Relaxed structures from a DFT study of C at the coincidence interface of Cu(111) with two sheets of graphene

They can include metastable forms and reference structures, such as a clean host or a free molecule. Learned potentials proposed many of the starting structures, and made any amorphous part.

A slab (C53Cu84), relaxed in r2SCAN+rVV10 with the first 38 atoms held:
137
Lattice="7.5521 4.3602 0 -7.5521 4.3602 0 0 0 31.86" pbc="T T F"
C -0.976 0.972 9.832
C 1.734 1.643 9.83
C 3.09 1.979 9.83
C -0.589 2.314 9.825
C 0.766 2.649 9.824
C -2.912 2.985 9.829
C -1.557 3.321 9.824
C 3.477 3.32 9.829
C -5.236 3.655 9.83
C 4.833 3.656 9.832
C -3.881 3.991 9.83
C 1.154 3.991 9.818
C 2.509 4.326 9.824
C -6.204 4.662 9.83
C -1.17 4.662 9.818
C 0.186 4.997 9.815
C 5.22 4.997 9.832
C -3.493 5.333 9.83
C -2.138 5.668 9.824
C 2.897 5.668 9.825
C 4.252 6.003 9.832
C 0.573 6.339 9.818
C 1.929 6.674 9.824
C -1.75 7.01 9.825
C -0.395 7.345 9.824
C -0.008 8.686 9.829
Cu -1.072 1.363 13.087
Cu 1.446 1.365 13.088
Cu -4.851 3.544 13.088
Cu -2.331 3.541 13.09
Cu 0.188 3.544 13.093
Cu 2.705 3.545 13.09
Cu 5.219 3.543 13.087
Cu -3.59 5.722 13.088
Cu -1.074 5.722 13.093
Cu 1.443 5.726 13.093
Cu 3.962 5.725 13.087
Cu 0.183 7.905 13.09
C -4.322 2.622 5.509
C -3.953 3.895 6.334
C 4.147 6.025 6.333
C 1.943 6.666 6.333
C -1.049 0.957 6.376
C 0.312 1.289 6.391
C 3.035 1.929 6.377
C -1.993 1.968 6.36
C 0.712 2.622 6.397
C 2.067 2.942 6.391
C -1.595 3.3 6.372
C -0.242 3.635 6.39
C 4.768 3.628 6.369
C 6.134 3.966 6.373
C -2.564 4.294 6.356
C 2.453 4.281 6.372
C -6.273 4.645 6.373
C 3.798 4.623 6.357
C -4.921 4.967 6.361
C 0.152 4.98 6.375
C 1.499 5.292 6.36
C -2.187 5.631 6.368
C -0.834 5.976 6.372
C -3.162 6.645 6.373
C -0.443 7.327 6.369
C 0.904 7.669 6.357
C -4.322 2.622 7.078
Cu 0.185 0.638 15.125
Cu -3.592 2.817 15.125
Cu -1.074 2.816 15.126
Cu 1.445 2.817 15.127
Cu 3.962 2.816 15.125
Cu -4.85 4.997 15.125
Cu -2.333 4.996 15.126
Cu 0.185 4.997 15.129
Cu 2.703 4.997 15.126
Cu 5.22 4.997 15.123
Cu -1.074 7.177 15.126
Cu 1.443 7.178 15.126
Cu -2.328 2.093 17.175
Cu 0.19 2.093 17.176
Cu 2.708 2.093 17.176
Cu -6.104 4.274 17.176
Cu -3.586 4.273 17.176
Cu -1.069 4.273 17.177
Cu 1.449 4.273 17.177
Cu 3.966 4.273 17.175
Cu 6.483 4.274 17.175
Cu -2.327 6.453 17.176
Cu 0.19 6.454 17.177
Cu 2.707 6.453 17.176
Cu -1.069 1.366 19.233
Cu 1.448 1.366 19.233
Cu -4.846 3.546 19.233
Cu -2.328 3.546 19.233
Cu 0.189 3.546 19.233
Cu 2.707 3.546 19.233
Cu 5.224 3.546 19.233
Cu -3.587 5.726 19.233
Cu -1.069 5.726 19.233
Cu 1.448 5.726 19.233
Cu 3.965 5.726 19.233
Cu 0.189 7.906 19.233
Cu 0.189 0.639 21.29
Cu -3.587 2.819 21.29
Cu -1.069 2.819 21.29
Cu 1.448 2.819 21.29
Cu 3.965 2.819 21.29
Cu -4.845 4.999 21.29
Cu -2.328 4.999 21.29
Cu 0.189 4.999 21.29
Cu 2.707 4.999 21.29
Cu 5.224 4.999 21.29
Cu -1.069 7.18 21.29
Cu 1.448 7.18 21.29
Cu -2.323 2.095 23.341
Cu 0.194 2.095 23.341
Cu 2.712 2.095 23.341
Cu -6.099 4.276 23.341
Cu -3.582 4.276 23.341
Cu -1.065 4.276 23.341
Cu 1.453 4.276 23.341
Cu 3.97 4.276 23.341
Cu 6.488 4.276 23.341
Cu -2.323 6.456 23.341
Cu 0.194 6.456 23.341
Cu 2.712 6.456 23.341
Cu -1.065 1.368 25.38
Cu 1.452 1.368 25.38
Cu -4.841 3.548 25.38
Cu -2.324 3.548 25.38
Cu 0.193 3.548 25.38
Cu 2.711 3.548 25.38
Cu 5.228 3.548 25.38
Cu -3.583 5.728 25.38
Cu -1.065 5.728 25.38
Cu 1.452 5.728 25.38
Cu 3.969 5.728 25.38
Cu 0.193 7.909 25.38

A slab (C52Cu84), relaxed in r2SCAN+rVV10 with the first 38 atoms held:
136
Lattice="7.5521 4.3602 0 -7.5521 4.3602 0 0 0 31.86" pbc="T T F"
C -0.976 0.972 9.832
C 1.734 1.643 9.83
C 3.09 1.979 9.83
C -0.589 2.314 9.825
C 0.766 2.649 9.824
C -2.912 2.985 9.829
C -1.557 3.321 9.824
C 3.477 3.32 9.829
C -5.236 3.655 9.83
C 4.833 3.656 9.832
C -3.881 3.991 9.83
C 1.154 3.991 9.818
C 2.509 4.326 9.824
C -6.204 4.662 9.83
C -1.17 4.662 9.818
C 0.186 4.997 9.815
C 5.22 4.997 9.832
C -3.493 5.333 9.83
C -2.138 5.668 9.824
C 2.897 5.668 9.825
C 4.252 6.003 9.832
C 0.573 6.339 9.818
C 1.929 6.674 9.824
C -1.75 7.01 9.825
C -0.395 7.345 9.824
C -0.008 8.686 9.829
Cu -1.072 1.363 13.087
Cu 1.446 1.365 13.088
Cu -4.851 3.544 13.088
Cu -2.331 3.541 13.09
Cu 0.188 3.544 13.093
Cu 2.705 3.545 13.09
Cu 5.219 3.543 13.087
Cu -3.59 5.722 13.088
Cu -1.074 5.722 13.093
Cu 1.443 5.726 13.093
Cu 3.962 5.725 13.087
Cu 0.183 7.905 13.09
C -0.897 0.911 6.463
C 0.458 1.246 6.463
C -1.866 1.917 6.463
C 3.169 1.917 6.463
C -4.189 2.588 6.464
C 0.845 2.588 6.462
C 2.201 2.923 6.463
C -1.478 3.259 6.462
C -0.123 3.594 6.461
C 4.912 3.594 6.463
C -3.802 3.93 6.464
C 6.268 3.93 6.463
C -2.447 4.265 6.463
C 2.588 4.265 6.462
C -6.126 4.6 6.463
C 3.944 4.6 6.463
C -4.77 4.936 6.464
C 0.265 4.936 6.461
C 1.62 5.271 6.462
C -2.059 5.607 6.462
C -0.704 5.942 6.461
C 4.331 5.942 6.464
C -3.027 6.613 6.463
C 2.007 6.613 6.463
C -0.316 7.283 6.462
C 1.039 7.619 6.463
Cu 0.185 0.638 15.126
Cu -3.592 2.817 15.126
Cu -1.074 2.816 15.127
Cu 1.444 2.817 15.127
Cu 3.961 2.816 15.126
Cu -4.85 4.997 15.126
Cu -2.333 4.996 15.127
Cu 0.185 4.997 15.129
Cu 2.703 4.997 15.127
Cu 5.219 4.997 15.124
Cu -1.075 7.178 15.127
Cu 1.443 7.178 15.127
Cu -2.328 2.093 17.176
Cu 0.189 2.094 17.177
Cu 2.707 2.093 17.177
Cu -6.104 4.274 17.177
Cu -3.587 4.273 17.177
Cu -1.069 4.273 17.178
Cu 1.448 4.274 17.178
Cu 3.966 4.273 17.176
Cu 6.483 4.274 17.176
Cu -2.328 6.453 17.177
Cu 0.189 6.454 17.178
Cu 2.707 6.454 17.177
Cu -1.07 1.367 19.234
Cu 1.447 1.367 19.234
Cu -4.846 3.547 19.234
Cu -2.329 3.546 19.234
Cu 0.189 3.546 19.234
Cu 2.706 3.546 19.234
Cu 5.223 3.546 19.233
Cu -3.587 5.726 19.234
Cu -1.07 5.727 19.234
Cu 1.447 5.727 19.234
Cu 3.965 5.726 19.233
Cu 0.188 7.907 19.234
Cu 0.188 0.64 21.291
Cu -3.588 2.82 21.291
Cu -1.07 2.82 21.291
Cu 1.447 2.82 21.291
Cu 3.965 2.82 21.291
Cu -4.846 5 21.291
Cu -2.329 5 21.291
Cu 0.188 5 21.291
Cu 2.706 5 21.291
Cu 5.223 5 21.291
Cu -1.07 7.18 21.291
Cu 1.447 7.18 21.291
Cu -2.324 2.096 23.342
Cu 0.193 2.096 23.342
Cu 2.711 2.096 23.342
Cu -6.1 4.276 23.342
Cu -3.583 4.276 23.342
Cu -1.065 4.276 23.342
Cu 1.452 4.276 23.342
Cu 3.969 4.276 23.342
Cu 6.487 4.276 23.342
Cu -2.324 6.456 23.342
Cu 0.193 6.456 23.342
Cu 2.711 6.456 23.342
Cu -1.066 1.369 25.381
Cu 1.451 1.369 25.381
Cu -4.842 3.549 25.381
Cu -2.325 3.549 25.381
Cu 0.192 3.549 25.381
Cu 2.71 3.549 25.381
Cu 5.227 3.549 25.381
Cu -3.584 5.729 25.381
Cu -1.066 5.729 25.381
Cu 1.451 5.729 25.381
Cu 3.968 5.729 25.381
Cu 0.192 7.909 25.381

A slab (C53Cu84), relaxed in r2SCAN+rVV10 with the first 38 atoms held:
137
Lattice="7.5521 4.3602 0 -7.5521 4.3602 0 0 0 31.86" pbc="T T F"
C -0.976 0.972 9.832
C 1.734 1.643 9.83
C 3.09 1.979 9.83
C -0.589 2.314 9.825
C 0.766 2.649 9.824
C -2.912 2.985 9.829
C -1.557 3.321 9.824
C 3.477 3.32 9.829
C -5.236 3.655 9.83
C 4.833 3.656 9.832
C -3.881 3.991 9.83
C 1.154 3.991 9.818
C 2.509 4.326 9.824
C -6.204 4.662 9.83
C -1.17 4.662 9.818
C 0.186 4.997 9.815
C 5.22 4.997 9.832
C -3.493 5.333 9.83
C -2.138 5.668 9.824
C 2.897 5.668 9.825
C 4.252 6.003 9.832
C 0.573 6.339 9.818
C 1.929 6.674 9.824
C -1.75 7.01 9.825
C -0.395 7.345 9.824
C -0.008 8.686 9.829
Cu -1.072 1.363 13.087
Cu 1.446 1.365 13.088
Cu -4.851 3.544 13.088
Cu -2.331 3.541 13.09
Cu 0.188 3.544 13.093
Cu 2.705 3.545 13.09
Cu 5.219 3.543 13.087
Cu -3.59 5.722 13.088
Cu -1.074 5.722 13.093
Cu 1.443 5.726 13.093
Cu 3.962 5.725 13.087
Cu 0.183 7.905 13.09
C -5.409 5.468 4.706
C 1.615 1.663 6.002
C -4.881 4.913 6.005
C 0.272 1.275 6.329
C -3.538 5.301 6.329
C 2.05 2.983 6.353
C 3.395 3.293 6.398
C -5.315 3.593 6.355
C -3.176 6.636 6.377
C 0.891 7.644 6.398
C -0.09 8.661 6.377
C -2.028 1.946 6.549
C -0.669 2.279 6.486
C -4.347 2.615 6.516
C -2.987 2.952 6.515
C -0.278 3.624 6.513
C 1.082 3.961 6.514
C 6.112 3.961 6.485
C -2.596 4.297 6.487
C -1.237 4.63 6.547
C 3.786 4.627 6.537
C 5.141 4.963 6.534
C -0.855 5.973 6.533
C 0.501 6.309 6.535
C -1.825 6.976 6.485
C 1.467 5.304 6.577
C 2.82 5.633 6.578
Cu 0.185 0.638 15.125
Cu -3.592 2.817 15.125
Cu -1.074 2.816 15.126
Cu 1.445 2.817 15.127
Cu 3.962 2.816 15.125
Cu -4.85 4.997 15.125
Cu -2.333 4.996 15.127
Cu 0.185 4.997 15.129
Cu 2.703 4.997 15.126
Cu 5.22 4.997 15.123
Cu -1.074 7.177 15.126
Cu 1.443 7.178 15.127
Cu -2.328 2.093 17.175
Cu 0.19 2.093 17.176
Cu 2.708 2.093 17.176
Cu -6.104 4.274 17.176
Cu -3.587 4.273 17.176
Cu -1.069 4.273 17.177
Cu 1.449 4.273 17.177
Cu 3.966 4.273 17.175
Cu 6.483 4.274 17.176
Cu -2.327 6.453 17.176
Cu 0.19 6.454 17.177
Cu 2.707 6.453 17.176
Cu -1.07 1.366 19.233
Cu 1.448 1.366 19.233
Cu -4.846 3.546 19.233
Cu -2.328 3.546 19.233
Cu 0.189 3.546 19.233
Cu 2.707 3.546 19.233
Cu 5.224 3.546 19.233
Cu -3.587 5.726 19.233
Cu -1.07 5.726 19.233
Cu 1.448 5.726 19.233
Cu 3.965 5.726 19.233
Cu 0.189 7.906 19.233
Cu 0.189 0.639 21.29
Cu -3.587 2.819 21.29
Cu -1.07 2.819 21.29
Cu 1.448 2.819 21.29
Cu 3.965 2.819 21.29
Cu -4.846 4.999 21.29
Cu -2.328 4.999 21.29
Cu 0.189 4.999 21.291
Cu 2.707 4.999 21.29
Cu 5.224 4.999 21.29
Cu -1.07 7.18 21.29
Cu 1.448 7.18 21.29
Cu -2.323 2.095 23.342
Cu 0.194 2.095 23.342
Cu 2.711 2.095 23.342
Cu -6.099 4.276 23.342
Cu -3.582 4.276 23.342
Cu -1.065 4.276 23.342
Cu 1.453 4.276 23.342
Cu 3.97 4.276 23.342
Cu 6.487 4.276 23.342
Cu -2.323 6.456 23.342
Cu 0.194 6.456 23.342
Cu 2.711 6.456 23.342
Cu -1.066 1.368 25.38
Cu 1.452 1.368 25.38
Cu -4.842 3.548 25.38
Cu -2.324 3.548 25.38
Cu 0.193 3.548 25.38
Cu 2.71 3.548 25.38
Cu 5.228 3.548 25.38
Cu -3.583 5.728 25.38
Cu -1.066 5.728 25.38
Cu 1.452 5.728 25.38
Cu 3.969 5.728 25.38
Cu 0.193 7.908 25.38

A slab (C53Cu83), relaxed in r2SCAN+rVV10 with the first 38 atoms held:
136
Lattice="7.5521 4.3602 0 -7.5521 4.3602 0 0 0 31.86" pbc="T T F"
C -0.976 0.972 9.832
C 1.734 1.643 9.83
C 3.09 1.979 9.83
C -0.589 2.314 9.825
C 0.766 2.649 9.824
C -2.912 2.985 9.829
C -1.557 3.321 9.824
C 3.477 3.32 9.829
C -5.236 3.655 9.83
C 4.833 3.656 9.832
C -3.881 3.991 9.83
C 1.154 3.991 9.818
C 2.509 4.326 9.824
C -6.204 4.662 9.83
C -1.17 4.662 9.818
C 0.186 4.997 9.815
C 5.22 4.997 9.832
C -3.493 5.333 9.83
C -2.138 5.668 9.824
C 2.897 5.668 9.825
C 4.252 6.003 9.832
C 0.573 6.339 9.818
C 1.929 6.674 9.824
C -1.75 7.01 9.825
C -0.395 7.345 9.824
C -0.008 8.686 9.829
Cu -1.072 1.363 13.087
Cu 1.446 1.365 13.088
Cu -4.851 3.544 13.088
Cu -2.331 3.541 13.09
Cu 0.188 3.544 13.093
Cu 2.705 3.545 13.09
Cu 5.219 3.543 13.087
Cu -3.59 5.722 13.088
Cu -1.074 5.722 13.093
Cu 1.443 5.726 13.093
Cu 3.962 5.725 13.087
Cu 0.183 7.905 13.09
C 0.352 1.316 6.466
C 1.707 1.652 6.466
C -1.972 1.987 6.466
C -0.616 2.323 6.466
C -4.296 2.658 6.466
C -2.94 2.993 6.466
C 2.095 2.993 6.465
C 3.45 3.329 6.466
C -5.264 3.664 6.466
C -0.229 3.664 6.464
C 1.127 4 6.464
C 6.161 3.999 6.466
C -2.553 4.335 6.465
C -1.197 4.67 6.464
C 3.837 4.67 6.466
C -4.876 5.006 6.466
C 5.193 5.006 6.467
C -3.521 5.341 6.466
C 1.514 5.341 6.464
C 2.869 5.677 6.466
C -0.81 6.012 6.464
C 0.546 6.347 6.464
C -3.134 6.683 6.466
C -1.778 7.018 6.466
C 0.933 7.689 6.465
C -0.035 8.695 6.466
Cu 0.185 0.638 15.128
Cu -3.591 2.817 15.127
Cu -1.073 2.818 15.125
Cu 1.445 2.818 15.126
Cu 3.962 2.816 15.128
Cu -4.85 4.998 15.125
Cu -2.331 4.998 15.126
Cu 0.187 4.998 15.131
Cu 2.704 4.997 15.126
Cu 5.22 4.997 15.124
Cu -1.073 7.179 15.125
Cu 1.445 7.179 15.126
Cu -2.326 2.095 17.175
Cu 0.19 2.096 17.176
Cu 2.706 2.094 17.177
Cu -6.104 4.275 17.177
Cu -3.586 4.275 17.174
Cu -1.068 4.274 17.178
Cu 1.452 4.273 17.179
Cu 3.966 4.274 17.179
Cu 6.481 4.274 17.178
Cu -2.325 6.454 17.177
Cu 0.191 6.457 17.176
Cu 2.706 6.454 17.175
Cu -1.065 1.37 19.233
Cu 1.449 1.37 19.234
Cu 2.711 3.548 19.239
Cu 5.227 3.547 19.238
Cu -4.843 3.551 19.231
Cu -2.324 3.551 19.232
Cu 0.195 3.55 19.235
Cu -3.583 5.731 19.23
Cu -1.063 5.731 19.234
Cu 1.451 5.73 19.234
Cu 3.969 5.729 19.23
Cu 0.192 7.91 19.235
Cu 0.192 0.64 21.293
Cu -3.585 2.824 21.276
Cu -1.072 2.821 21.293
Cu 1.448 2.821 21.29
Cu 3.967 2.823 21.298
Cu -4.842 5.007 21.291
Cu -2.326 5.005 21.291
Cu 0.19 5 21.294
Cu 2.707 5.002 21.291
Cu 5.227 5.002 21.289
Cu -1.065 7.182 21.29
Cu 1.455 7.18 21.294
Cu 0.179 2.111 23.338
Cu 2.708 2.099 23.345
Cu -6.106 4.294 23.347
Cu -3.584 4.286 23.342
Cu -1.058 4.294 23.348
Cu 1.458 4.279 23.337
Cu 6.481 4.279 23.336
Cu -2.32 6.458 23.345
Cu 0.21 6.471 23.337
Cu -2.334 2.081 23.354
Cu 3.972 4.271 23.367
Cu 2.723 6.439 23.357
C -3.581 2.456 24.816
Cu -1.094 1.404 25.368
Cu 1.415 1.42 25.402
Cu 2.701 3.545 25.362
Cu 5.242 3.542 25.362
Cu 0.212 3.609 25.389
Cu -3.582 5.785 25.403
Cu -1.026 5.777 25.4
Cu 1.478 5.765 25.37
Cu 0.177 7.968 25.389
Cu -2.262 3.648 25.457
Cu -4.901 3.65 25.454

A slab (C52Cu83), relaxed in r2SCAN+rVV10 with the first 38 atoms held:
135
Lattice="7.5521 4.3602 0 -7.5521 4.3602 0 0 0 31.86" pbc="T T F"
C -0.976 0.973 9.832
C 1.734 1.643 9.829
C 3.09 1.979 9.83
C -0.589 2.314 9.825
C 0.766 2.649 9.824
C -2.913 2.985 9.829
C -1.558 3.321 9.824
C 3.478 3.32 9.829
C -5.236 3.655 9.829
C 4.833 3.656 9.832
C -3.881 3.991 9.83
C 1.154 3.991 9.818
C 2.509 4.326 9.824
C -6.204 4.662 9.83
C -1.17 4.662 9.818
C 0.186 4.997 9.815
C 5.22 4.997 9.832
C -3.494 5.333 9.829
C -2.138 5.669 9.824
C 2.897 5.668 9.825
C 4.252 6.003 9.832
C 0.573 6.339 9.818
C 1.929 6.674 9.824
C -1.75 7.01 9.825
C -0.395 7.345 9.824
C -0.008 8.687 9.829
Cu -1.072 1.363 13.087
Cu 1.446 1.365 13.088
Cu -4.851 3.545 13.088
Cu -2.331 3.542 13.09
Cu 0.188 3.544 13.093
Cu 2.705 3.546 13.09
Cu 5.22 3.543 13.087
Cu -3.59 5.722 13.088
Cu -1.074 5.722 13.093
Cu 1.443 5.726 13.093
Cu 3.961 5.725 13.087
Cu 0.183 7.905 13.09
C 0.248 1.3 6.464
C 1.603 1.636 6.463
C -2.076 1.971 6.464
C -0.72 2.307 6.463
C -4.4 2.642 6.464
C -3.044 2.978 6.464
C 1.991 2.978 6.463
C 3.346 3.313 6.464
C -5.368 3.648 6.464
C -0.333 3.648 6.462
C 1.022 3.984 6.462
C 6.057 3.984 6.464
C -2.657 4.319 6.463
C 7.413 4.319 6.464
C -1.301 4.655 6.462
C 3.733 4.655 6.464
C -4.981 4.99 6.464
C 5.089 4.99 6.465
C -3.625 5.325 6.464
C 1.41 5.325 6.462
C 2.765 5.661 6.463
C -0.914 5.996 6.462
C 0.441 6.332 6.462
C -3.238 6.667 6.464
C -1.882 7.003 6.463
C 0.829 7.673 6.463
Cu 0.185 0.637 15.124
Cu -3.592 2.816 15.125
Cu -1.075 2.816 15.126
Cu 1.444 2.816 15.126
Cu 3.961 2.817 15.125
Cu -4.85 4.997 15.124
Cu -2.334 4.996 15.126
Cu 0.184 4.996 15.128
Cu 2.702 4.997 15.126
Cu 5.219 4.997 15.124
Cu -1.074 7.177 15.125
Cu 1.444 7.178 15.127
Cu -2.329 2.092 17.177
Cu 0.189 2.092 17.175
Cu 2.707 2.094 17.175
Cu -6.103 4.273 17.175
Cu -3.587 4.273 17.176
Cu -1.071 4.273 17.176
Cu 1.448 4.273 17.177
Cu 3.966 4.274 17.178
Cu 6.483 4.273 17.176
Cu -2.327 6.454 17.175
Cu 0.19 6.452 17.176
Cu 2.707 6.452 17.178
Cu -1.072 1.364 19.233
Cu 1.448 1.366 19.23
Cu -4.845 3.546 19.234
Cu -2.331 3.545 19.234
Cu 0.185 3.544 19.23
Cu 2.705 3.548 19.234
Cu 5.224 3.547 19.234
Cu -3.587 5.729 19.228
Cu -1.07 5.726 19.23
Cu 1.448 5.724 19.235
Cu 3.964 5.726 19.239
Cu 0.191 7.905 19.228
Cu 0.191 0.635 21.283
Cu -3.587 2.817 21.299
Cu -1.077 2.815 21.289
Cu 1.444 2.821 21.285
Cu 3.965 2.828 21.288
Cu -4.842 5.002 21.284
Cu -2.331 5.003 21.283
Cu 0.188 4.995 21.285
Cu 2.709 5.001 21.299
Cu 5.222 5.001 21.299
Cu -1.066 7.182 21.284
Cu 1.455 7.176 21.288
Cu 0.188 2.095 23.327
Cu 2.712 2.097 23.327
Cu -6.1 4.272 23.326
Cu -3.584 4.267 23.335
Cu -1.068 4.271 23.327
Cu 1.458 4.279 23.337
Cu 6.479 4.279 23.335
Cu -2.327 6.457 23.326
Cu 0.195 6.455 23.327
Cu -2.345 2.083 23.375
Cu 3.968 4.298 23.376
Cu 2.73 6.443 23.376
Cu -1.05 1.365 25.345
Cu 2.696 3.531 25.346
Cu 5.237 3.53 25.344
Cu -4.853 3.565 25.344
Cu -2.32 3.563 25.345
Cu 1.43 5.725 25.346
Cu 1.448 1.367 25.377
Cu 0.187 3.545 25.372
Cu -3.585 5.73 25.37
Cu -1.068 5.726 25.377
Cu 0.193 7.906 25.37

A slab (C53Cu83), relaxed in r2SCAN+rVV10 with the first 38 atoms held:
136
Lattice="7.5521 4.3602 0 -7.5521 4.3602 0 0 0 31.86" pbc="T T F"
C -0.976 0.972 9.832
C 1.734 1.643 9.83
C 3.09 1.979 9.83
C -0.589 2.314 9.825
C 0.766 2.649 9.824
C -2.912 2.985 9.829
C -1.557 3.321 9.824
C 3.477 3.32 9.829
C -5.236 3.655 9.83
C 4.833 3.656 9.832
C -3.881 3.991 9.83
C 1.154 3.991 9.818
C 2.509 4.326 9.824
C -6.204 4.662 9.83
C -1.17 4.662 9.818
C 0.186 4.997 9.815
C 5.22 4.997 9.832
C -3.493 5.333 9.83
C -2.138 5.668 9.824
C 2.897 5.668 9.825
C 4.252 6.003 9.832
C 0.573 6.339 9.818
C 1.929 6.674 9.824
C -1.75 7.01 9.825
C -0.395 7.345 9.824
C -0.008 8.686 9.829
Cu -1.072 1.363 13.087
Cu 1.446 1.365 13.088
Cu -4.851 3.544 13.088
Cu -2.331 3.541 13.09
Cu 0.188 3.544 13.093
Cu 2.705 3.545 13.09
Cu 5.219 3.543 13.087
Cu -3.59 5.722 13.088
Cu -1.074 5.722 13.093
Cu 1.443 5.726 13.093
Cu 3.962 5.725 13.087
Cu 0.183 7.905 13.09
C 0.021 0.075 6.466
C 0.409 1.416 6.466
C 1.764 1.752 6.466
C -1.915 2.087 6.466
C -0.56 2.423 6.465
C -4.239 2.758 6.466
C -2.883 3.093 6.466
C 2.151 3.093 6.465
C 3.507 3.429 6.466
C -5.207 3.764 6.466
C -0.172 3.764 6.464
C 1.183 4.099 6.464
C 6.218 4.099 6.466
C -2.496 4.435 6.465
C -1.141 4.77 6.464
C 3.894 4.77 6.466
C -4.82 5.106 6.466
C 5.25 5.106 6.467
C -3.464 5.441 6.466
C 1.57 5.441 6.464
C 2.926 5.777 6.465
C -0.753 6.112 6.464
C 0.602 6.447 6.464
C -3.077 6.783 6.466
C -1.722 7.118 6.465
C 0.989 7.789 6.465
Cu 0.187 0.638 15.125
Cu -3.591 2.816 15.126
Cu -1.073 2.817 15.128
Cu 1.445 2.817 15.125
Cu 3.961 2.816 15.124
Cu -4.85 4.996 15.127
Cu -2.334 4.997 15.126
Cu 0.183 4.998 15.128
Cu 2.704 4.998 15.128
Cu 5.222 4.998 15.126
Cu -1.076 7.179 15.128
Cu 1.443 7.179 15.127
Cu -2.325 2.095 17.18
Cu 0.192 2.093 17.177
Cu 2.706 2.093 17.174
Cu -6.103 4.272 17.18
Cu -3.586 4.269 17.179
Cu -1.073 4.276 17.179
Cu 1.446 4.275 17.173
Cu 3.967 4.273 17.173
Cu 6.486 4.277 17.18
Cu -2.328 6.454 17.174
Cu 0.186 6.455 17.178
Cu 2.705 6.455 17.178
Cu -1.06 1.373 19.24
Cu 1.453 1.365 19.233
Cu -4.842 3.544 19.244
Cu -2.324 3.547 19.248
Cu 0.188 3.55 19.234
Cu 2.707 3.549 19.22
Cu 5.232 3.549 19.228
Cu -3.584 5.723 19.224
Cu -1.072 5.732 19.236
Cu 1.444 5.732 19.23
Cu 3.971 5.731 19.229
Cu 0.195 7.909 19.244
Cu 0.197 0.64 21.299
Cu -3.584 2.814 21.314
Cu -1.077 2.819 21.315
Cu 1.443 2.819 21.278
Cu 3.968 2.816 21.264
Cu -4.842 4.997 21.291
Cu -2.334 5.009 21.295
Cu 0.176 5.005 21.289
Cu 2.695 5.008 21.258
Cu 5.233 5.004 21.28
Cu -1.064 7.185 21.303
Cu 1.46 7.171 21.317
Cu 2.697 2.088 23.329
Cu -6.091 4.256 23.344
Cu -3.577 4.287 23.345
Cu 1.42 4.274 23.307
Cu 3.936 4.271 23.252
Cu 6.491 4.294 23.345
Cu -2.33 2.086 23.411
Cu 0.191 2.103 23.35
Cu -1.082 4.293 23.351
Cu 2.763 6.436 23.415
Cu -2.333 6.497 23.354
Cu 0.201 6.457 23.368
C 3.38 5.171 24.939
Cu 5.051 3.829 25.344
Cu -1.017 1.44 25.394
Cu 1.433 1.351 25.394
Cu 2.608 3.479 25.408
Cu -4.842 3.598 25.383
Cu -2.313 3.626 25.378
Cu 0.159 3.599 25.391
Cu 1.515 5.744 25.413
Cu -3.592 5.768 25.38
Cu -1.087 5.813 25.392
Cu 0.139 7.928 25.385
